Relaxed structures from a DFT study of an adatom of Au on free-standing monolayer GeSe (puckered)

They can include metastable forms and reference structures, such as a clean host or a free molecule. Learned potentials proposed many of the starting structures, and made any amorphous part.

A slab (AuGe50Se50, charge +2, net moment 1 μB), relaxed in r2SCAN+rVV10:
101
Lattice="18.8253 0 0 0 23.1651 0 0 0 19" pbc="T T F"
Ge 0.004 9.179 7.535
Ge 3.778 9.192 7.545
Ge 7.542 9.199 7.543
Ge 11.278 9.206 7.539
Ge 15.05 9.194 7.538
Se 1.894 12.117 7.647
Se 16.932 12.108 7.64
Ge -0.001 13.84 7.593
Ge 3.792 13.843 7.59
Ge 15.036 13.831 7.579
Ge 7.53 13.875 7.603
Ge 11.286 13.865 7.599
Ge 0.021 18.341 7.647
Ge 7.552 4.528 7.73
Ge 11.274 4.529 7.715
Ge 3.825 4.6 7.736
Ge 15.001 4.618 7.715
Se 1.894 7.451 7.712
Se 5.663 7.464 7.695
Se 9.412 7.46 7.691
Se 13.159 7.474 7.683
Se 16.936 7.452 7.702
Se 5.674 12.11 7.664
Se 9.407 12.141 7.674
Se 13.148 12.104 7.651
Ge 0.01 4.655 7.762
Se 1.928 16.67 7.784
Se 16.901 16.691 7.81
Se 13.171 2.825 7.934
Se 16.923 2.935 7.917
Se 5.642 16.829 7.913
Se 13.161 16.811 7.911
Se 9.408 16.859 7.929
Ge 3.741 18.516 7.854
Ge 15.057 18.476 7.852
Ge 7.514 18.582 7.891
Ge 11.289 18.58 7.888
Ge 7.501 23.13 7.944
Ge 11.289 23.129 7.93
Ge 18.808 23.137 7.929
Ge 3.727 0.004 8.004
Se 5.661 2.821 7.966
Se 9.414 2.784 7.959
Se 1.907 2.911 7.958
Se 9.397 21.397 8.044
Ge 15.077 23.132 7.953
Se 16.945 21.349 8.095
Se 5.59 21.419 8.09
Se 13.202 21.404 8.07
Se 1.828 21.447 8.237
Se 0 9.801 9.998
Se 3.774 9.802 10.011
Se 7.538 9.798 10.018
Se 11.284 9.8 10.015
Se 15.05 9.799 10.006
Se 11.288 5.245 10.143
Ge 1.888 11.53 10.104
Ge 5.659 11.529 10.12
Ge 9.409 11.533 10.13
Ge 13.165 11.528 10.109
Ge 16.938 11.526 10.098
Se -0.001 14.321 10.092
Se 3.787 14.332 10.089
Se 15.037 14.316 10.081
Se 7.532 14.385 10.1
Se 11.281 14.367 10.101
Se 7.546 5.249 10.157
Se 3.795 5.277 10.176
Se 15.028 5.282 10.158
Se 18.822 5.277 10.198
Ge 1.901 7.012 10.201
Ge 5.692 7.005 10.179
Ge 9.419 6.984 10.174
Ge 13.136 7.007 10.167
Ge 16.92 7.015 10.191
Ge 1.9 16.032 10.237
Se 0.038 18.735 10.166
Se 0.022 1.005 10.318
Ge 13.171 16.047 10.331
Ge 16.927 16.019 10.264
Ge 5.642 16.088 10.336
Ge 9.407 16.104 10.346
Se 7.535 0.558 10.395
Se 11.304 0.554 10.38
Se 3.775 0.675 10.434
Se 15.08 0.663 10.371
Ge 13.145 2.343 10.425
Ge 2.076 2.583 10.447
Ge 16.802 2.576 10.397
Se 3.71 19.003 10.359
Se 15.034 18.962 10.407
Se 7.5 19.071 10.373
Se 11.305 19.089 10.373
Ge 17.032 20.335 10.355
Ge 9.418 2.294 10.452
Ge 5.713 2.353 10.464
Ge 5.584 20.768 10.542
Ge 9.386 20.814 10.513
Ge 13.164 20.829 10.526
Ge 1.72 20.624 10.625
Au 18.151 22.097 11.465

A slab (AuGe50Se50, charge +1), relaxed in r2SCAN+rVV10:
101
Lattice="18.8253 0 0 0 23.1651 0 0 0 19" pbc="T T F"
Ge 0.006 9.191 7.608
Ge 3.788 9.201 7.621
Ge 7.552 9.198 7.614
Ge 11.273 9.208 7.611
Ge 15.046 9.203 7.612
Ge 0.001 13.817 7.633
Ge 3.794 13.823 7.634
Ge 15.04 13.814 7.624
Ge 0.024 18.328 7.619
Ge 7.554 4.533 7.722
Ge 11.281 4.53 7.706
Ge 3.83 4.607 7.716
Ge 15 4.628 7.696
Ge 0.014 4.665 7.742
Se 1.897 12.102 7.741
Se 13.147 12.103 7.75
Se 16.933 12.095 7.738
Ge 7.529 13.87 7.655
Ge 11.288 13.859 7.651
Se 1.9 7.469 7.781
Se 5.67 7.473 7.772
Se 9.417 7.459 7.773
Se 13.156 7.485 7.762
Se 16.937 7.469 7.772
Se 5.68 12.105 7.764
Se 9.406 12.147 7.771
Se 1.928 16.663 7.799
Se 16.907 16.682 7.812
Ge 3.734 18.507 7.809
Ge 15.06 18.459 7.798
Ge 7.51 18.57 7.83
Ge 11.293 18.563 7.823
Ge 11.29 23.124 7.842
Ge 3.727 -0.001 7.92
Se 5.661 2.828 7.937
Se 9.418 2.791 7.924
Se 13.181 2.826 7.905
Se 1.91 2.922 7.934
Se 16.924 2.95 7.886
Se 5.635 16.824 7.912
Se 9.407 16.85 7.917
Se 13.164 16.796 7.901
Ge 7.503 23.123 7.853
Ge 15.085 23.126 7.877
Ge 18.809 23.138 7.854
Se 16.954 21.345 8.027
Se 5.588 21.42 8.027
Se 9.401 21.396 7.986
Se 13.21 21.407 8.001
Se 1.821 21.449 8.162
Se 11.295 5.199 10.14
Se 15.029 5.257 10.143
Se 0.003 9.793 10.061
Se 3.781 9.797 10.076
Se 7.547 9.793 10.074
Se 11.28 9.803 10.071
Se 15.047 9.794 10.068
Se -0.001 14.345 10.109
Se 15.039 14.346 10.102
Se 3.791 14.354 10.11
Se 7.531 14.428 10.129
Se 11.281 14.405 10.13
Se 0.039 18.761 10.122
Se 0.028 1.008 10.238
Se 3.799 5.249 10.16
Se 7.549 5.206 10.155
Se -0.001 5.253 10.183
Ge 9.426 6.935 10.245
Ge 5.701 6.967 10.245
Ge 13.133 6.97 10.234
Ge 16.921 6.985 10.247
Ge 1.892 11.517 10.202
Ge 5.669 11.517 10.222
Ge 9.409 11.529 10.229
Ge 13.162 11.52 10.21
Ge 16.937 11.513 10.199
Se 7.537 0.548 10.307
Se 11.31 0.541 10.295
Se 15.095 0.642 10.296
Ge 1.905 6.982 10.256
Ge 1.902 16.048 10.259
Ge 16.93 16.043 10.274
Ge 5.635 16.119 10.341
Ge 9.409 16.144 10.344
Ge 13.176 16.079 10.331
Se 3.704 19.036 10.303
Se 15.034 18.979 10.34
Se 7.497 19.092 10.304
Se 11.311 19.106 10.299
Ge 17.025 20.35 10.289
Se 3.773 0.656 10.354
Ge 5.711 2.332 10.418
Ge 9.423 2.277 10.399
Ge 13.157 2.317 10.38
Ge 2.084 2.57 10.411
Ge 16.804 2.566 10.355
Ge 9.39 20.825 10.443
Ge 13.167 20.845 10.449
Ge 5.588 20.791 10.472
Ge 1.724 20.656 10.552
Au 18.134 22.121 11.392

A slab (AuGe50Se50, charge +1), relaxed in r2SCAN+rVV10:
101
Lattice="18.8253 0 0 0 23.1651 0 0 0 19" pbc="T T F"
Ge -0.001 9.197 7.629
Ge 3.786 9.206 7.643
Ge 15.037 9.206 7.644
Ge -0.002 18.287 7.558
Ge 7.549 4.534 7.736
Ge 11.274 4.535 7.736
Ge 3.831 4.62 7.712
Ge 14.992 4.619 7.712
Ge -0.001 4.664 7.736
Ge 7.553 9.205 7.65
Ge 11.27 9.204 7.651
Ge -0.001 13.814 7.656
Ge 3.796 13.814 7.656
Ge 15.027 13.814 7.657
Ge 7.531 13.869 7.698
Ge 11.292 13.869 7.698
Se 1.895 7.474 7.791
Se 5.671 7.483 7.796
Se 9.412 7.457 7.808
Se 13.152 7.482 7.796
Se 16.928 7.474 7.791
Se 1.897 12.098 7.766
Se 5.686 12.1 7.796
Se 13.137 12.1 7.797
Se 16.926 12.098 7.767
Se 9.412 12.155 7.82
Se 1.937 16.652 7.806
Se 16.886 16.651 7.806
Ge 3.741 18.486 7.836
Ge 15.083 18.487 7.835
Ge 0 23.13 7.83
Se 5.654 2.827 7.934
Se 9.412 2.792 7.942
Se 13.169 2.828 7.934
Se 1.909 2.936 7.896
Se 16.914 2.936 7.896
Se 5.644 16.821 7.948
Se 13.179 16.821 7.948
Ge 7.521 18.572 7.863
Ge 11.302 18.573 7.864
Ge 3.742 23.149 7.904
Ge 7.519 23.121 7.867
Ge 11.305 23.122 7.867
Ge 15.081 23.15 7.904
Se 9.411 16.853 7.96
Se 5.603 21.409 8.033
Se 9.412 21.396 8.012
Se 13.22 21.41 8.032
Se 1.851 21.408 8.116
Se 16.973 21.411 8.117
Se 18.823 18.732 10.041
Se -0.001 9.791 10.083
Se 3.777 9.793 10.101
Se 7.546 9.794 10.112
Se 11.277 9.794 10.112
Se 15.047 9.793 10.101
Se -0.001 14.345 10.129
Se 3.787 14.349 10.132
Se 15.036 14.35 10.133
Se -0.001 0.975 10.202
Se -0.001 5.244 10.18
Se 3.791 5.244 10.16
Se 7.536 5.196 10.171
Se 11.287 5.197 10.172
Se 15.032 5.244 10.16
Ge 1.888 11.513 10.228
Ge 16.935 11.513 10.228
Se 7.534 14.423 10.174
Se 11.289 14.424 10.174
Se 7.522 0.548 10.319
Se 11.3 0.548 10.319
Se 3.747 0.648 10.327
Se 15.076 0.648 10.328
Ge 9.411 6.928 10.277
Ge 1.9 6.975 10.264
Ge 5.689 6.959 10.266
Ge 13.134 6.959 10.267
Ge 16.923 6.975 10.264
Ge 5.664 11.514 10.254
Ge 9.412 11.526 10.275
Ge 13.159 11.514 10.254
Ge 1.896 16.048 10.276
Ge 16.927 16.048 10.275
Se 7.502 19.109 10.337
Se 11.321 19.109 10.338
Ge 5.683 2.328 10.412
Ge 9.411 2.28 10.417
Ge 13.14 2.328 10.413
Ge 2.031 2.549 10.368
Ge 16.792 2.549 10.369
Ge 5.634 16.1 10.375
Ge 13.189 16.101 10.376
Ge 9.411 16.151 10.387
Se 3.736 19.019 10.361
Se 15.089 19.02 10.359
Ge 1.731 20.493 10.429
Ge 17.094 20.499 10.433
Ge 5.621 20.831 10.484
Ge 9.412 20.836 10.473
Ge 13.204 20.83 10.483
Au 0.009 21.977 11.442

A slab (AuGe50Se50, net moment 1 μB), relaxed in r2SCAN+rVV10:
101
Lattice="18.8253 0 0 0 23.1651 0 0 0 19" pbc="T T F"
Ge 7.545 4.537 7.548
Ge 11.279 4.537 7.547
Ge 3.826 4.623 7.529
Ge 14.998 4.623 7.527
Ge 0 4.651 7.547
Ge 0 9.226 7.457
Ge 3.779 9.232 7.462
Ge 7.547 9.242 7.462
Ge 11.276 9.242 7.461
Ge 15.045 9.232 7.46
Ge 0 13.867 7.523
Ge 3.775 13.867 7.513
Ge 7.532 13.874 7.509
Ge 11.292 13.874 7.507
Ge 15.049 13.866 7.51
Se 1.89 7.499 7.602
Se 5.666 7.512 7.6
Se 9.412 7.501 7.609
Se 13.158 7.512 7.597
Se 16.935 7.499 7.601
Se 1.888 12.137 7.607
Se 5.655 12.135 7.607
Se 9.412 12.138 7.595
Se 13.17 12.135 7.605
Se 16.937 12.137 7.606
Ge 0 18.43 7.591
Ge 7.529 18.516 7.649
Ge 11.295 18.516 7.647
Ge 0 23.082 7.646
Se 1.913 2.938 7.714
Se 16.912 2.938 7.712
Se 1.9 16.727 7.718
Se 16.925 16.728 7.717
Se 5.661 16.768 7.713
Se 9.412 16.793 7.734
Se 13.163 16.768 7.711
Ge 3.766 18.495 7.709
Ge 15.059 18.495 7.706
Ge 3.719 23.1 7.749
Ge 7.501 23.097 7.707
Ge 11.323 23.097 7.705
Ge 15.106 23.1 7.747
Se 5.651 2.838 7.758
Se 9.412 2.802 7.759
Se 13.173 2.838 7.756
Se 9.412 21.392 7.839
Se 5.603 21.382 7.896
Se 13.222 21.382 7.894
Se 1.834 21.396 8.033
Se 16.99 21.396 8.032
Se -0.001 9.813 9.912
Se 3.772 9.813 9.917
Se 7.539 9.826 9.918
Se 11.286 9.826 9.917
Se 15.052 9.812 9.915
Se -0.001 0.933 10.015
Se 7.539 5.227 9.974
Se 11.286 5.227 9.973
Se -0.001 5.259 9.987
Se 3.791 5.266 9.97
Se 15.033 5.266 9.968
Se -0.001 14.372 9.993
Se 3.782 14.391 9.984
Se 7.536 14.397 9.976
Se 11.289 14.397 9.975
Se 15.042 14.391 9.981
Se 7.524 0.561 10.146
Se 11.301 0.561 10.145
Ge 1.898 6.987 10.071
Ge 5.683 6.982 10.066
Ge 9.412 6.956 10.074
Ge 13.141 6.982 10.064
Ge 16.926 6.987 10.069
Ge 1.887 11.537 10.057
Ge 5.654 11.543 10.06
Ge 13.17 11.542 10.058
Ge 16.937 11.537 10.056
Ge 9.412 11.561 10.052
Se -0.001 18.862 10.083
Se 7.537 19.039 10.126
Se 11.288 19.039 10.124
Se 3.746 0.644 10.162
Se 15.078 0.645 10.16
Ge 5.67 2.324 10.237
Ge 9.412 2.286 10.234
Ge 13.155 2.325 10.234
Ge 1.995 2.525 10.188
Ge 16.829 2.525 10.186
Ge 1.889 16.095 10.161
Ge 5.651 16.133 10.154
Ge 9.413 16.115 10.168
Ge 13.174 16.133 10.152
Ge 16.935 16.094 10.16
Se 3.818 18.907 10.197
Se 15.007 18.907 10.195
Ge 5.623 20.714 10.337
Ge 13.201 20.714 10.335
Ge 9.413 20.773 10.284
Ge 1.789 20.609 10.455
Ge 17.034 20.609 10.454
Au -0.001 22.03 11.543

A slab (AuGe50Se50, net moment 1 μB), relaxed in r2SCAN+rVV10:
101
Lattice="18.8253 0 0 0 23.1651 0 0 0 19" pbc="T T F"
Ge 3.809 4.628 7.54
Ge 14.98 4.629 7.54
Ge 3.761 9.229 7.477
Ge 7.53 9.24 7.475
Ge 11.259 9.24 7.474
Ge 15.028 9.229 7.477
Ge 18.807 9.223 7.474
Ge 3.757 13.857 7.505
Ge 7.515 13.865 7.498
Ge 11.276 13.864 7.498
Ge 15.032 13.856 7.504
Ge 18.807 13.857 7.518
Ge 7.527 4.539 7.555
Ge 11.261 4.54 7.555
Ge 18.807 4.658 7.562
Se 1.872 7.497 7.62
Se 5.649 7.51 7.614
Se 9.394 7.499 7.623
Se 13.14 7.509 7.614
Se 16.917 7.496 7.62
Se 1.87 12.128 7.611
Se 5.636 12.127 7.607
Se 9.395 12.129 7.594
Se 13.153 12.125 7.607
Se 16.919 12.126 7.61
Ge 18.808 18.423 7.57
Ge 7.511 18.509 7.62
Ge 11.279 18.511 7.621
Ge 18.808 23.086 7.636
Se 1.895 2.943 7.719
Se 16.894 2.943 7.718
Se 1.882 16.719 7.697
Se 16.907 16.721 7.699
Se 5.644 16.759 7.688
Se 9.396 16.787 7.709
Se 13.147 16.763 7.688
Ge 3.749 18.487 7.681
Ge 15.043 18.489 7.686
Ge 3.699 23.101 7.737
Ge 7.482 23.098 7.69
Ge 11.306 23.099 7.69
Ge 15.089 23.104 7.737
Se 5.633 2.841 7.76
Se 9.394 2.804 7.76
Se 13.155 2.842 7.759
Se 9.394 21.392 7.814
Se 5.584 21.382 7.874
Se 13.206 21.383 7.873
Se 1.815 21.396 8.02
Se 16.973 21.398 8.014
Se 3.755 9.814 9.93
Se 7.521 9.828 9.929
Se 11.267 9.827 9.929
Se 15.034 9.813 9.93
Se 18.807 9.814 9.928
Se 18.807 0.932 10.008
Se 7.521 5.222 9.984
Se 11.267 5.222 9.984
Se 3.775 5.262 9.984
Se 15.014 5.262 9.984
Se 18.807 5.255 10.005
Se 3.765 14.394 9.973
Se 7.52 14.399 9.962
Se 11.271 14.399 9.962
Se 15.024 14.393 9.971
Se 18.807 14.374 9.985
Se 7.506 0.55 10.133
Se 11.283 0.551 10.133
Ge 1.881 6.983 10.088
Ge 5.667 6.977 10.08
Ge 9.394 6.951 10.088
Ge 13.121 6.977 10.08
Ge 16.908 6.983 10.088
Ge 1.87 11.539 10.063
Ge 5.637 11.546 10.063
Ge 13.152 11.544 10.063
Ge 16.919 11.538 10.063
Ge 9.395 11.564 10.054
Ge 1.872 16.097 10.143
Ge 5.634 16.137 10.133
Ge 9.395 16.118 10.146
Ge 13.156 16.137 10.132
Ge 16.917 16.096 10.144
Se 18.806 18.857 10.061
Se 7.519 19.034 10.096
Se 11.271 19.036 10.098
Se 3.729 0.636 10.153
Se 15.06 0.637 10.154
Ge 5.653 2.315 10.236
Ge 9.394 2.275 10.232
Ge 13.135 2.315 10.234
Ge 1.98 2.519 10.19
Ge 16.81 2.52 10.19
Se 3.801 18.901 10.167
Se 14.988 18.903 10.174
Ge 5.605 20.707 10.312
Ge 13.183 20.711 10.312
Ge 9.394 20.769 10.258
Ge 1.771 20.604 10.44
Ge 17.016 20.603 10.432
Au 18.802 22.024 11.526

A slab (AuGe50Se50, net moment 1 μB), relaxed in r2SCAN+rVV10:
101
Lattice="18.8253 0 0 0 23.1651 0 0 0 19" pbc="T T F"
Ge 3.766 9.222 7.468
Ge 7.533 9.234 7.469
Ge 11.261 9.236 7.473
Ge 15.03 9.225 7.475
Ge 18.811 9.218 7.468
Ge 3.76 13.859 7.484
Ge 7.518 13.866 7.479
Ge 11.279 13.863 7.483
Ge 15.036 13.854 7.491
Ge 18.81 13.856 7.5
Ge 7.532 4.535 7.573
Ge 11.264 4.54 7.578
Ge 3.814 4.626 7.553
Ge 14.981 4.63 7.556
Ge 18.81 4.657 7.575
Se 1.875 7.492 7.621
Se 5.653 7.504 7.616
Se 9.398 7.495 7.63
Se 13.142 7.507 7.622
Se 16.92 7.493 7.623
Se 1.874 12.128 7.592
Se 5.64 12.129 7.589
Se 9.397 12.129 7.579
Se 13.157 12.124 7.594
Se 16.923 12.125 7.596
Ge 18.812 18.431 7.57
Ge 7.516 18.515 7.613
Ge 11.284 18.518 7.623
Se 1.899 2.943 7.734
Se 16.894 2.946 7.737
Se 1.885 16.727 7.68
Se 16.911 16.728 7.695
Se 5.648 16.767 7.672
Se 9.402 16.794 7.698
Se 13.151 16.768 7.682
Ge 3.752 18.496 7.669
Ge 15.046 18.494 7.697
Ge 7.487 23.106 7.71
Ge 11.312 23.103 7.715
Ge 18.811 23.095 7.654
Se 5.637 2.838 7.782
Se 9.4 2.802 7.786
Se 13.158 2.843 7.784
Se 9.399 21.399 7.829
Ge 3.7 23.107 7.757
Ge 15.091 23.111 7.761
Se 5.588 21.39 7.884
Se 13.213 21.386 7.896
Se 16.975 21.401 8.012
Se 1.813 21.405 8.053
Se 3.759 9.819 9.918
Se 7.523 9.834 9.92
Se 11.269 9.834 9.925
Se 15.038 9.819 9.926
Se 18.813 9.819 9.918
Se 7.522 14.402 9.942
Se 11.273 14.398 9.947
Se 18.809 0.937 10.029
Se 7.524 5.226 10
Se 11.27 5.229 10.004
Se 3.777 5.265 9.995
Se 15.018 5.27 9.999
Se 18.811 5.26 10.016
Ge 1.875 11.545 10.047
Ge 5.64 11.552 10.047
Ge 9.396 11.57 10.041
Se 3.769 14.397 9.95
Se 15.028 14.391 9.959
Se 18.814 14.374 9.967
Ge 1.885 6.988 10.091
Ge 5.669 6.982 10.085
Ge 9.396 6.958 10.098
Ge 13.125 6.985 10.09
Ge 16.912 6.99 10.094
Ge 16.925 11.544 10.051
Ge 13.155 11.551 10.052
Ge 1.877 16.1 10.124
Ge 5.637 16.141 10.115
Ge 9.398 16.118 10.133
Ge 13.16 16.133 10.123
Ge 16.924 16.091 10.137
Se 18.806 18.854 10.065
Se 7.522 19.028 10.091
Se 11.273 19.032 10.103
Se 7.51 0.55 10.155
Se 3.732 0.637 10.174
Se 11.287 0.552 10.159
Se 15.066 0.64 10.179
Ge 1.985 2.52 10.207
Ge 16.813 2.526 10.21
Se 3.796 18.904 10.155
Se 14.985 18.889 10.19
Ge 5.658 2.315 10.258
Ge 9.397 2.275 10.257
Ge 13.14 2.318 10.259
Ge 5.604 20.7 10.317
Ge 13.183 20.705 10.331
Ge 9.393 20.763 10.268
Ge 17.006 20.588 10.424
Ge 1.76 20.607 10.47
Au 18.76 22.021 11.532

A slab (AuGe50Se50, charge +1), relaxed in HSE06:
101
Lattice="18.9911 0 0 0 23.0254 0 0 0 19" pbc="T T F"
Ge 11.373 4.534 7.648
Ge 0.006 9.159 7.589
Ge 3.821 9.164 7.597
Ge 7.611 9.163 7.586
Ge 11.371 9.179 7.584
Ge 15.176 9.172 7.588
Ge 0.003 13.739 7.61
Ge 3.824 13.749 7.606
Ge 15.174 13.739 7.602
Ge 7.598 13.792 7.62
Ge 11.386 13.78 7.619
Ge 0.019 18.221 7.579
Ge 7.618 4.531 7.669
Ge 3.852 4.602 7.681
Ge 15.133 4.639 7.65
Ge 0.014 4.672 7.703
Se 1.916 7.431 7.73
Se 5.716 7.43 7.719
Se 9.495 7.428 7.713
Se 17.084 7.434 7.719
Se 13.269 7.452 7.704
Se 1.915 12.024 7.704
Se 5.729 12.032 7.722
Se 13.263 12.026 7.71
Se 17.082 12.017 7.702
Se 9.489 12.065 7.728
Ge 3.773 18.394 7.743
Se 9.498 2.782 7.843
Se 13.291 2.832 7.816
Se 17.072 2.958 7.806
Se 1.94 16.558 7.751
Se 17.059 16.57 7.765
Se 5.69 16.717 7.844
Ge 15.198 18.354 7.753
Ge 7.581 18.472 7.771
Ge 11.399 18.471 7.775
Ge 7.57 23.009 7.786
Ge 11.395 23.009 7.777
Ge 15.224 23.013 7.825
Ge 18.972 23.021 7.836
Ge 3.761 0.03 7.863
Se 5.709 2.822 7.857
Se 1.918 2.913 7.877
Se 13.285 16.696 7.854
Se 9.498 16.756 7.859
Se 5.636 21.302 7.945
Se 9.487 21.277 7.895
Se 13.335 21.289 7.926
Se 17.11 21.222 7.998
Se 1.843 21.33 8.089
Se 0.003 9.73 10.047
Se 11.377 9.741 10.049
Se 15.177 9.732 10.049
Se 3.83 5.215 10.13
Se 7.616 5.175 10.108
Se 11.388 5.174 10.087
Se 15.156 5.23 10.105
Se 3.816 9.735 10.055
Se 7.61 9.73 10.05
Se 0.003 14.253 10.085
Se 3.827 14.272 10.081
Se 7.602 14.347 10.091
Se 11.379 14.32 10.096
Se 15.172 14.258 10.078
Se 0.041 18.658 10.084
Se 7.603 0.549 10.241
Se 11.409 0.547 10.23
Se 15.209 0.684 10.236
Se 0.013 1.008 10.218
Se 18.986 5.23 10.151
Ge 5.751 6.935 10.19
Ge 9.504 6.911 10.183
Ge 13.242 6.946 10.175
Ge 1.922 6.956 10.204
Ge 17.064 6.963 10.193
Ge 1.91 11.458 10.165
Ge 5.718 11.46 10.181
Ge 9.49 11.469 10.188
Ge 13.276 11.462 10.172
Ge 17.085 11.454 10.164
Ge 1.92 15.963 10.213
Ge 17.084 15.955 10.229
Se 3.749 18.918 10.232
Se 7.57 18.993 10.241
Se 11.414 19.016 10.246
Se 3.812 0.672 10.299
Ge 5.764 2.345 10.338
Ge 9.503 2.28 10.317
Ge 13.258 2.349 10.292
Ge 16.955 2.596 10.275
Ge 5.691 16.042 10.279
Ge 13.29 15.994 10.285
Ge 9.494 16.068 10.287
Se 15.179 18.87 10.29
Ge 17.175 20.232 10.252
Ge 2.097 2.58 10.354
Ge 5.645 20.69 10.388
Ge 9.474 20.738 10.355
Ge 13.285 20.753 10.375
Ge 1.783 20.534 10.476
Au 18.168 22.043 11.421

A slab (AuGe50Se50, charge +1), relaxed in HSE06:
101
Lattice="18.9911 0 0 0 23.0254 0 0 0 19" pbc="T T F"
Ge -0.001 18.159 7.513
Ge 0 9.153 7.622
Ge 3.822 9.162 7.634
Ge 7.619 9.161 7.637
Ge 11.372 9.161 7.637
Ge 15.168 9.162 7.634
Ge 0 13.731 7.641
Ge 3.83 13.736 7.641
Ge 15.16 13.736 7.642
Ge 7.619 4.523 7.724
Ge 11.371 4.523 7.724
Ge 3.859 4.613 7.713
Ge 15.131 4.613 7.714
Ge -0.001 4.663 7.74
Se 1.916 12.016 7.734
Se 17.074 12.016 7.734
Ge 7.601 13.792 7.68
Ge 11.39 13.792 7.68
Se 1.913 7.428 7.762
Se 5.722 7.433 7.763
Se 9.495 7.414 7.772
Se 13.269 7.433 7.764
Se 17.077 7.428 7.762
Se 5.74 12.022 7.766
Se 13.25 12.022 7.766
Se 9.495 12.075 7.79
Se 1.958 16.535 7.774
Se 17.033 16.535 7.774
Ge 3.771 18.384 7.822
Ge 15.221 18.386 7.824
Ge 0 0.006 7.857
Ge 3.774 0.018 7.903
Ge 15.217 0.019 7.905
Se 5.705 2.818 7.903
Se 9.495 2.772 7.914
Se 13.285 2.818 7.904
Se 1.922 2.928 7.878
Se 17.068 2.928 7.879
Se 5.695 16.731 7.93
Se 13.297 16.732 7.93
Se 9.495 16.775 7.942
Ge 7.587 18.493 7.863
Ge 11.405 18.493 7.863
Ge 7.585 23.007 7.86
Ge 11.408 23.007 7.861
Se 5.647 21.293 8.007
Se 9.496 21.275 7.981
Se 13.345 21.293 8.008
Se 1.866 21.299 8.105
Se 17.127 21.302 8.111
Se -0.001 18.605 9.992
Se 0 9.728 10.078
Se 3.814 9.73 10.092
Se 7.614 9.729 10.102
Se 11.377 9.729 10.102
Se 15.177 9.73 10.093
Se 0 14.243 10.115
Se 3.823 14.254 10.118
Se 15.168 14.255 10.118
Se -0.001 0.978 10.233
Se 0 5.226 10.185
Se 3.828 5.219 10.163
Se 7.607 5.169 10.161
Se 11.383 5.17 10.161
Se 15.163 5.219 10.164
Ge 5.744 6.935 10.236
Ge 9.495 6.905 10.243
Ge 13.246 6.935 10.236
Ge 1.921 6.957 10.237
Ge 17.07 6.957 10.237
Ge 1.908 11.454 10.197
Ge 5.717 11.455 10.225
Ge 9.495 11.463 10.247
Ge 13.273 11.455 10.225
Ge 17.083 11.454 10.197
Se 7.604 14.337 10.156
Se 11.387 14.338 10.156
Ge 1.912 15.951 10.246
Ge 17.079 15.951 10.245
Se 7.588 0.548 10.314
Se 11.403 0.549 10.314
Se 3.79 0.672 10.325
Se 15.2 0.674 10.327
Se 3.753 18.913 10.347
Se 15.241 18.914 10.346
Se 7.565 19.018 10.334
Se 11.427 19.017 10.334
Ge 5.738 2.346 10.383
Ge 9.495 2.279 10.39
Ge 13.251 2.347 10.384
Ge 2.045 2.566 10.351
Ge 16.943 2.567 10.352
Ge 5.686 16.011 10.354
Ge 13.305 16.012 10.354
Ge 9.495 16.07 10.363
Ge 1.739 20.36 10.396
Ge 17.256 20.371 10.408
Ge 9.497 20.747 10.443
Ge 5.665 20.737 10.456
Ge 13.33 20.734 10.458
Au 0.022 21.831 11.487

A slab (AuGe50Se50, charge -1), relaxed in r2SCAN+rVV10:
101
Lattice="18.8253 0 0 0 23.1651 0 0 0 19" pbc="T T F"
Ge 7.54 9.266 7.242
Ge 11.284 9.266 7.242
Ge 0 9.227 7.277
Ge 3.769 9.231 7.26
Ge 15.055 9.231 7.26
Se 9.412 12.082 7.292
Ge 3.753 13.909 7.338
Ge 7.532 13.853 7.256
Ge 11.292 13.853 7.256
Ge 15.072 13.909 7.338
Ge 7.545 4.51 7.403
Ge 11.279 4.51 7.403
Ge 0 4.636 7.422
Ge 3.829 4.616 7.399
Ge 14.995 4.617 7.399
Se 1.882 7.496 7.422
Se 5.66 7.518 7.393
Se 9.412 7.531 7.392
Se 13.164 7.518 7.393
Se 16.943 7.496 7.422
Se 1.876 12.164 7.419
Se 5.612 12.153 7.36
Se 13.212 12.153 7.36
Se 16.948 12.164 7.419
Ge 0 13.91 7.376
Se 5.678 16.717 7.461
Se 9.413 16.749 7.496
Se 13.147 16.717 7.461
Ge 7.534 18.472 7.455
Ge 11.291 18.472 7.455
Se 1.919 2.938 7.611
Se 16.905 2.938 7.611
Se 1.858 16.797 7.641
Se 16.967 16.797 7.641
Ge 3.788 18.494 7.619
Ge 15.037 18.494 7.618
Se 5.649 2.832 7.667
Se 9.412 2.783 7.661
Se 13.175 2.832 7.667
Ge 0 18.564 7.707
Se 9.412 21.4 7.745
Ge -0.001 23.073 7.719
Ge 7.472 23.077 7.653
Ge 11.352 23.077 7.652
Ge 3.676 23.054 7.767
Ge 15.148 23.055 7.766
Se 5.587 21.362 7.883
Se 13.237 21.363 7.882
Se 1.813 21.396 8.212
Se 17.011 21.396 8.211
Se 0 9.832 9.726
Se 3.769 9.829 9.706
Se 15.055 9.829 9.706
Se 7.531 9.863 9.685
Se 11.293 9.863 9.685
Se 7.541 14.327 9.712
Se 11.284 14.327 9.712
Se 3.8 5.312 9.824
Se 7.547 5.282 9.801
Se 11.277 5.282 9.801
Se 15.024 5.312 9.824
Ge 5.647 11.573 9.814
Ge 9.412 11.611 9.76
Ge 13.178 11.573 9.814
Se 0 14.366 9.848
Se 3.788 14.407 9.808
Se 15.037 14.406 9.808
Se 0 5.294 9.852
Ge 1.9 7.02 9.896
Ge 5.688 7.031 9.865
Ge 9.412 7.015 9.863
Ge 13.136 7.031 9.865
Ge 16.924 7.02 9.896
Ge 1.889 11.556 9.858
Ge 16.936 11.556 9.858
Ge 9.413 16.024 9.924
Ge 5.667 16.154 9.914
Ge 13.158 16.154 9.914
Se 7.576 18.94 9.946
Se 11.249 18.94 9.946
Se -0.001 0.973 10.026
Ge 1.891 16.098 10.05
Ge 16.933 16.097 10.049
Se 7.525 0.573 10.08
Se 11.299 0.573 10.08
Se 3.756 0.701 10.143
Se 15.068 0.7 10.142
Ge 9.412 2.292 10.144
Ge 1.968 2.574 10.098
Ge 16.856 2.574 10.097
Se 3.915 18.714 10.08
Se 14.91 18.716 10.079
Ge 5.683 2.355 10.156
Ge 13.142 2.355 10.156
Se 0 18.883 10.241
Ge 9.413 20.681 10.158
Ge 5.631 20.545 10.286
Ge 13.194 20.546 10.285
Ge 1.803 20.614 10.677
Ge 17.021 20.614 10.676
Au 0 21.974 11.758
